Relaxed structures: Tl2MgZnH6

Biaxial strain was applied to Tl2MgZnH6 in the (110) plane. Positive strain is tensile. The atoms and the rest of the lattice relaxed, so that the only stress is the imposed one.

Tl2MgZnH6 (Fm-3m), +0.8% biaxial strain in the (110) plane, relaxed in PBEsol (VASP):
{"group": "Immm", "cell": {"a": 5.5, "b": 5.569, "c": 7.875}, "sites": [["H", "4j", 0, 0.5, 0.2637], ["H", "8n", 0.2377, 0.2636, 0.5], ["Mg", "2d", 0, 0.5, 0], ["Tl", "4i", 0, 0, 0.25], ["Zn", "2b", 0, 0.5, 0.5]]}

Tl2MgZnH6 (Fm-3m), +1.6% biaxial strain in the (110) plane, relaxed in PBEsol (VASP):
{"group": "Immm", "cell": {"a": 5.477, "b": 5.613, "c": 7.938}, "sites": [["H", "4j", 0, 0.5, 0.2644], ["H", "8n", 0.2384, 0.2641, 0.5], ["Mg", "2d", 0, 0.5, 0], ["Tl", "4i", 0, 0, 0.2499], ["Zn", "2b", 0, 0.5, 0.5]]}

Tl2MgZnH6 (Fm-3m), +2.4% biaxial strain in the (110) plane, relaxed in PBEsol (VASP):
{"group": "Immm", "cell": {"a": 5.456, "b": 5.657, "c": 8.0}, "sites": [["H", "4j", 0, 0.5, 0.2653], ["H", "8n", 0.2391, 0.2644, 0.5], ["Mg", "2d", 0, 0.5, 0], ["Tl", "4i", 0, 0, 0.2498], ["Zn", "2b", 0, 0.5, 0.5]]}

Tl2MgZnH6 (Fm-3m), +2.4% biaxial strain in the (110) plane, other dimensions held, relaxed in PBEsol (VASP):
{"group": "Immm", "cell": {"a": 5.525, "b": 5.657, "c": 8.0}, "sites": [["H", "4j", 0, 0.5, 0.2648], ["H", "8n", 0.2382, 0.2642, 0.5], ["Mg", "2d", 0, 0.5, 0], ["Tl", "4i", 0, 0, 0.2498], ["Zn", "2b", 0, 0.5, 0.5]]}
